Relaxed structures: Pnma Ni2Ge(101) on Im-3m W(111)

2 cells of Ni2Ge(101) on 4 of W(111), with [010] along [1-21]; the film is strained by +2.2% and +1.9% in the plane and −2.6% along its normal. The learned potential PET-MAD placed the film on the substrate, for up to three pairs of terminations. DFT then relaxed up to 6 Å on each side of the interface, with the rest of the substrate held and the rest of the film rigid, and the same atoms of each slab alone.

The interface (24 Ge, 48 Ni and 52 W atoms), relaxed in r2SCAN+rVV10:
124
Lattice="0 7.7376 0 -8.9346 0 0 0 0 35.84" pbc="T T F"
W -6.696 3.865 6.572
W -2.229 3.865 6.572
W -8.93 7.734 6.572
W -4.463 7.734 6.572
W -6.694 1.286 7.302
W -2.227 1.286 7.302
W -8.928 5.154 7.302
W -4.461 5.154 7.302
W -8.93 2.573 8.09
W -4.463 2.573 8.09
W -6.697 6.442 8.09
W -2.229 6.442 8.09
W -6.697 3.867 9.06
W -2.23 3.867 9.06
W -8.931 7.735 9.06
W -4.463 7.735 9.06
W -6.698 1.288 9.975
W -2.231 1.288 9.975
W -8.932 5.157 9.975
W -4.464 5.157 9.975
W -8.933 2.579 10.886
W -4.465 2.579 10.886
W -6.699 6.447 10.886
W -2.232 6.447 10.886
W -4.467 0 11.808
W 0 0 11.808
W -6.701 3.869 11.808
W -2.234 3.869 11.808
W -6.693 1.291 12.721
W -2.242 1.292 12.723
W -8.932 5.163 12.719
W -4.47 5.163 12.741
W -4.472 2.578 13.646
W -0.002 2.592 13.614
W -6.68 6.451 13.639
W -2.249 6.451 13.61
W -8.926 0.021 14.502
W -6.69 3.872 14.547
W -4.468 0.014 14.62
W -2.256 3.874 14.56
W -6.695 1.297 15.409
W -2.261 1.314 15.408
W -8.926 5.171 15.382
W -4.476 5.16 15.486
W -2.237 6.466 16.338
W -0.03 2.615 16.382
W -4.476 2.57 16.496
W -6.642 6.473 16.476
W -8.931 0.04 17.059
W -6.758 3.874 17.144
W -2.244 3.913 17.194
W -4.353 7.729 17.395
Ni -6.611 1.168 17.866
Ni -2.052 1.164 17.896
Ge -8.896 5.454 17.999
Ni -4.456 4.944 18.109
Ni -2.347 6.379 18.789
Ge -8.668 1.704 18.969
Ni -3.401 2.648 19.107
Ni -0.717 3.764 19.191
Ni -7.803 7.167 19.234
Ge -5.636 2.733 19.288
Ni -7.13 4.598 19.493
Ge -5.552 6.476 19.482
Ge -2.756 0.561 20.156
Ge -2.742 4.522 20.244
Ni -5.101 0.756 20.66
Ni -0.804 6.086 20.655
Ni -1.064 2.186 20.86
Ni -5.037 4.452 20.889
Ni -7.294 2.309 20.959
Ni -7.078 6.189 21.344
Ge -8.526 0.296 21.366
Ge -8.515 4.24 21.4
Ni -3.383 6.432 21.411
Ni -3.401 2.484 21.575
Ni -1.699 0.356 22.384
Ni -1.695 4.275 22.394
Ge -5.485 2.365 22.566
Ge -5.306 6.233 22.76
Ni -6.741 0.431 22.938
Ni -8.849 2.283 23.027
Ni -6.736 4.276 22.975
Ni -8.9 6.153 23.044
Ni -4.123 0.473 23.273
Ni -4.11 4.257 23.319
Ge -2.3 2.326 23.601
Ge -2.3 6.195 23.601
Ge -8.676 0.365 24.382
Ge -8.676 4.234 24.382
Ni -6.907 2.352 24.674
Ni -6.907 6.221 24.674
Ni -2.169 0.387 25.004
Ni -2.169 4.256 25.004
Ni -4.155 2.31 25.06
Ni -4.155 6.179 25.06
Ge -5.513 0.389 25.322
Ge -5.513 4.257 25.322
Ni -0.423 2.307 25.552
Ni -0.423 6.176 25.552
Ni -7.563 0.395 26.415
Ni -7.563 4.263 26.415
Ge -2.473 2.321 26.756
Ge -2.473 6.19 26.756
Ni -3.844 0.388 26.979
Ni -5.764 2.322 26.969
Ni -3.844 4.256 26.979
Ni -5.764 6.191 26.969
Ni -1.058 0.384 27.219
Ni -1.058 4.253 27.219
Ge -8.211 2.326 27.644
Ge -8.211 6.195 27.644
Ni -3.884 2.322 28.736
Ni -3.884 6.191 28.736
Ge -5.453 0.39 28.78
Ge -5.453 4.259 28.78
Ni -1.271 2.321 28.903
Ni -1.271 6.19 28.903
Ni -8.199 0.391 28.972
Ni -8.199 4.26 28.972
Ge -2.476 0.387 29.285
Ni -6.562 2.326 29.281
Ge -2.476 4.256 29.285
Ni -6.562 6.194 29.281

The strained slab of Pnma Ni2Ge(101) alone (24 Ge and 48 Ni atoms), relaxed in r2SCAN+rVV10:
72
Lattice="0 7.7376 0 -8.9346 0 0 0 0 25.6" pbc="T T F"
Ge -1.46 6.132 7.156
Ge -8.428 2.3 7.744
Ni -4.553 4.319 7.8
Ni -8.233 6.203 7.926
Ge -5.811 6.25 8.133
Ni -0.811 0.439 8.168
Ni -2.935 2.416 8.229
Ni -0.703 4.181 8.209
Ni -3.449 6.497 8.256
Ni -7.098 0.507 8.438
Ge -5.395 2.295 8.513
Ni -7.1 4.157 8.464
Ge -2.8 4.423 9.353
Ge -2.758 0.517 9.551
Ni -1.057 6.208 9.749
Ni -0.995 2.32 9.849
Ni -5.108 0.331 9.94
Ni -7.164 2.334 10.184
Ni -5.195 4.332 10.153
Ni -7.142 6.209 10.152
Ge -8.548 0.371 10.318
Ge -8.545 4.305 10.351
Ni -3.43 2.47 10.704
Ni -3.402 6.244 10.744
Ni -1.68 4.308 11.493
Ni -1.613 0.437 11.589
Ge -5.475 2.372 11.787
Ge -5.477 6.244 11.774
Ni -6.839 0.436 11.987
Ni -6.853 4.307 12.034
Ni -8.846 2.369 12.114
Ni -8.86 6.209 12.086
Ni -4.15 0.449 12.408
Ni -4.136 4.31 12.456
Ge -2.294 2.378 12.73
Ge -2.294 6.247 12.73
Ge -8.67 0.417 13.51
Ge -8.67 4.285 13.51
Ni -6.901 2.404 13.802
Ni -6.901 6.272 13.802
Ni -2.163 0.438 14.132
Ni -2.163 4.307 14.132
Ni -4.149 2.361 14.188
Ni -4.149 6.23 14.188
Ge -5.507 0.44 14.45
Ge -5.507 4.309 14.45
Ni -0.417 2.358 14.68
Ni -0.417 6.227 14.68
Ni -7.557 0.446 15.543
Ni -7.557 4.314 15.543
Ge -2.467 2.372 15.884
Ge -2.467 6.241 15.884
Ni -3.837 0.439 16.107
Ni -5.757 2.373 16.097
Ni -3.837 4.308 16.107
Ni -5.757 6.242 16.097
Ni -1.051 0.435 16.347
Ni -1.051 4.304 16.347
Ge -8.205 2.377 16.772
Ge -8.205 6.246 16.772
Ge -5.447 0.441 17.908
Ni -3.878 2.373 17.864
Ge -5.447 4.31 17.908
Ni -3.878 6.242 17.864
Ni -1.265 2.373 18.032
Ni -1.265 6.241 18.032
Ni -8.193 0.442 18.1
Ni -8.193 4.311 18.1
Ge -2.47 0.439 18.413
Ni -6.556 2.377 18.41
Ge -2.47 4.307 18.413
Ni -6.556 6.246 18.41

The interface (24 Ge, 48 Ni and 52 W atoms), relaxed in r2SCAN+rVV10:
124
Lattice="0 7.7376 0 -8.9346 0 0 0 0 36" pbc="T T F"
W -6.696 3.865 6.525
W -2.229 3.865 6.525
W -8.93 7.734 6.525
W -4.463 7.734 6.525
W -6.694 1.286 7.255
W -2.227 1.286 7.255
W -8.928 5.154 7.255
W -4.461 5.154 7.255
W -8.93 2.573 8.042
W -4.463 2.573 8.042
W -6.697 6.442 8.042
W -2.229 6.442 8.042
W -6.697 3.867 9.012
W -2.23 3.867 9.012
W -8.931 7.735 9.012
W -4.463 7.735 9.012
W -6.698 1.288 9.928
W -2.231 1.288 9.928
W -8.932 5.157 9.928
W -4.464 5.157 9.928
W -8.933 2.579 10.838
W -4.465 2.579 10.838
W -6.699 6.447 10.838
W -2.232 6.447 10.838
W -4.467 0 11.761
W 0 0 11.761
W -6.701 3.869 11.761
W -2.234 3.869 11.761
W -6.703 1.285 12.7
W -2.235 1.289 12.667
W -8.928 5.152 12.676
W -4.479 5.157 12.679
W -8.927 2.567 13.588
W -4.485 2.578 13.573
W -6.708 6.445 13.582
W -2.233 6.452 13.556
W -4.478 0.001 14.493
W -6.708 3.848 14.538
W -2.237 3.875 14.461
W -8.928 7.733 14.52
W -2.232 1.294 15.345
W -4.482 5.146 15.38
W -8.913 5.153 15.376
W -6.728 1.249 15.482
W -4.447 2.571 16.334
W -2.228 6.476 16.284
W -0.043 2.57 16.353
W -6.742 6.414 16.365
W -2.261 3.933 17.022
W -4.506 7.712 17.099
W -6.759 3.808 17.21
W -0.002 7.681 17.213
Ni -2.378 1.204 17.862
Ni -0.147 4.977 17.954
Ge -4.712 5.293 18.065
Ni -7.597 1.705 18.562
Ge -5.233 1.861 18.727
Ge -0.915 2.653 18.948
Ni -7.092 5.973 18.863
Ge -1.993 6.397 18.863
Ni -3.463 3.409 18.98
Ni -0.54 0.382 19.537
Ni -5.282 7.402 19.463
Ni -5.772 3.894 19.7
Ge -7.926 4.086 20.197
Ni -3.724 5.549 20.253
Ni -3.498 1.556 20.452
Ni -0.277 5.882 20.537
Ge -7.463 7.637 20.546
Ni -1.89 3.627 20.889
Ni -8.598 2.035 20.997
Ni -2.183 7.374 21.045
Ni -6.06 1.754 21.155
Ni -6.173 5.74 21.303
Ge -4.284 3.586 21.485
Ge -4.433 7.479 21.62
Ge -1.734 1.685 22.234
Ge -1.773 5.547 22.344
Ni -8.894 3.912 22.529
Ni -8.931 7.629 22.51
Ni -4.18 5.517 22.925
Ni -4.17 1.721 22.967
Ni -6.157 3.723 22.951
Ni -6.264 7.654 23.017
Ge -7.596 1.861 23.172
Ge -7.565 5.684 23.232
Ni -2.49 3.643 23.477
Ni -2.49 7.512 23.477
Ni -0.701 1.728 24.412
Ni -0.701 5.597 24.412
Ge -4.518 3.661 24.706
Ge -4.518 7.529 24.706
Ni -5.889 1.724 24.87
Ni -7.918 3.658 24.901
Ni -5.889 5.593 24.87
Ni -7.918 7.527 24.901
Ni -3.197 1.724 25.311
Ni -3.197 5.593 25.311
Ge -1.379 3.66 25.56
Ge -1.379 7.529 25.56
Ge -7.76 1.725 26.325
Ge -7.76 5.594 26.325
Ni -6.03 3.66 26.593
Ni -6.03 7.529 26.593
Ni -1.225 1.725 26.928
Ni -1.225 5.594 26.928
Ni -3.134 3.662 27.112
Ni -3.134 7.531 27.112
Ge -4.55 1.728 27.402
Ge -4.55 5.597 27.402
Ni -8.509 3.66 27.465
Ni -8.509 7.529 27.465
Ni -6.661 1.728 28.379
Ni -6.661 5.597 28.379
Ni -2.751 1.727 28.842
Ni -4.952 3.663 28.818
Ni -2.751 5.596 28.842
Ni -4.952 7.531 28.818
Ge -1.504 3.662 28.973
Ge -1.504 7.53 28.973
Ni -0.061 1.725 29.122
Ni -0.061 5.593 29.122
Ge -7.293 3.663 29.526
Ge -7.293 7.532 29.526

The strained slab of Pnma Ni2Ge(101) alone (24 Ge and 48 Ni atoms), relaxed in r2SCAN+rVV10:
72
Lattice="0 7.7376 0 -8.9346 0 0 0 0 25.6" pbc="T T F"
Ge -4.871 1.661 7.246
Ge -4.871 5.531 7.246
Ni -3.185 3.593 7.591
Ni -3.185 7.462 7.591
Ge -1.765 1.659 7.66
Ge -1.765 5.529 7.659
Ni -0.524 3.594 7.827
Ni -0.523 7.463 7.827
Ni -7.173 1.661 7.899
Ni -7.173 5.531 7.899
Ni -5.489 3.596 8.39
Ni -5.488 7.465 8.391
Ni -3.624 1.657 9.287
Ge -7.641 3.596 9.255
Ni -3.624 5.526 9.287
Ge -7.641 7.465 9.257
Ni -0.162 1.661 9.522
Ni -0.163 5.529 9.522
Ni -2.023 3.59 9.785
Ni -2.023 7.46 9.784
Ni -6.149 1.663 10.143
Ni -6.149 5.53 10.143
Ge -4.396 3.592 10.421
Ge -4.396 7.461 10.421
Ge -1.812 1.655 11.17
Ge -1.812 5.524 11.17
Ni -8.903 3.597 11.345
Ni -8.903 7.466 11.345
Ni -4.211 1.656 11.828
Ni -4.211 5.525 11.828
Ni -6.244 3.598 11.865
Ni -6.244 7.467 11.864
Ge -7.627 1.664 12.032
Ge -7.627 5.532 12.032
Ni -2.516 3.587 12.329
Ni -2.516 7.456 12.329
Ni -0.727 1.673 13.264
Ni -0.727 5.541 13.264
Ge -4.543 3.605 13.558
Ge -4.543 7.474 13.558
Ni -5.915 1.668 13.722
Ni -5.915 5.537 13.722
Ni -7.944 3.603 13.753
Ni -7.944 7.471 13.753
Ni -3.223 1.668 14.163
Ni -3.223 5.537 14.163
Ge -1.405 3.605 14.412
Ge -1.405 7.473 14.412
Ge -7.786 1.669 15.177
Ge -7.786 5.538 15.177
Ni -6.056 3.604 15.445
Ni -6.056 7.473 15.445
Ni -1.251 1.669 15.78
Ni -1.251 5.538 15.78
Ni -3.16 3.606 15.964
Ni -3.16 7.475 15.964
Ge -4.576 1.672 16.254
Ni -8.535 3.604 16.317
Ge -4.576 5.541 16.254
Ni -8.535 7.473 16.317
Ni -6.687 1.672 17.231
Ni -6.687 5.541 17.231
Ni -2.777 1.671 17.694
Ni -4.978 3.607 17.67
Ni -2.777 5.54 17.694
Ni -4.978 7.476 17.67
Ge -1.53 3.606 17.825
Ge -1.53 7.474 17.825
Ni -0.087 1.669 17.974
Ni -0.087 5.538 17.974
Ge -7.319 3.607 18.378
Ge -7.319 7.476 18.378
